Relaxed surfaces of In2Zn3Te6 (C2)

Miller indices refer to the conventional cell with roughly a = 13.7 Å, b = 6.1 Å, c = 8.7 Å, beta = 108.4°. A slab's termination, or an adsorbate's site, needn't be the most stable one. Unless it was free, the lattice is the bulk crystal's, which may come from another functional.

A (20-1) slab (4 In, 12 Te and 6 Zn atoms), relaxed in r2SCAN+rVV10:
22
Lattice="6.1236 0 0 3.0618 9.2553 0 0 0 26.5275" pbc="T T F"
Te 4.576 1.534 8.378
Te 1.797 4.479 8.494
Te 4.33 7.851 8.537
Zn 6.134 6.178 8.558
In 6.161 2.934 10.134
In 3.104 0.075 10.201
Zn 2.993 6.185 10.199
Te 4.559 4.665 11.754
Te 7.766 7.703 11.837
Te 1.438 1.428 12.011
Zn 6.143 6.205 13.24
Zn 3.081 3.05 13.287
Te 4.499 7.828 14.516
Te 4.704 1.553 14.69
Te 7.621 4.591 14.774
Zn 6.055 3.071 16.329
In 6.166 9.18 16.326
In 3.099 6.321 16.394
Te 1.269 1.404 17.991
Zn 3.073 3.077 17.969
Te 4.859 4.776 18.033
Te 7.637 7.721 18.15

A (20-1) slab (4 In, 12 Te and 6 Zn atoms), relaxed in r2SCAN+rVV10 with the first 8 atoms held:
22
Lattice="6.1236 0 0 3.0618 9.2553 0 0 0 26.7664" pbc="T T F"
Zn 6.136 6.213 11.946
Zn 3.074 3.043 12.006
Te 4.76 1.528 13.321
Te 4.51 7.809 13.294
Te 7.568 4.562 13.473
In 3.144 0.018 14.988
Zn 5.937 3.086 15.037
In 3.144 6.154 15.086
Te 4.848 1.354 7.003
Te 7.686 4.893 7.031
In 6.295 3.14 8.566
Zn 2.6 5.765 9.122
In 3.61 0.389 9.175
Te 4.588 4.616 10.445
Te 1.476 1.496 10.549
Te 7.898 7.675 10.68
Te 1.477 1.647 16.587
Te 4.779 4.675 16.776
Te 7.584 7.615 16.811
Zn 5.697 0.412 17.922
Zn 3.522 2.715 17.909
Te 4.536 1.502 19.834

A (100) slab (4 In, 12 Te and 6 Zn atoms), relaxed in r2SCAN+rVV10:
22
Lattice="6.1236 0 0 0 8.6948 0 0 0 25.1581" pbc="T T F"
Te 1.644 0.171 6.557
Te 1.402 4.326 7.024
Zn 2.744 2.174 7.685
In 2.696 6.682 7.704
Te 4.83 2.006 9.205
Zn 6.008 4.335 9.214
Te 4.832 6.667 9.443
Te 1.557 8.605 11.241
Te 1.522 4.411 11.423
In 3.249 2.156 11.483
Zn 3.187 6.514 11.494
Zn 0.125 4.305 13.664
Te 4.583 6.408 13.736
In 0.187 8.663 13.675
Te 4.619 2.214 13.917
Te 1.77 4.152 15.715
Zn 2.946 6.484 15.944
Te 1.768 0.118 15.953
In 5.758 4.137 17.454
Zn 5.806 8.645 17.473
Te 4.464 6.493 18.134
Te 4.706 1.953 18.601
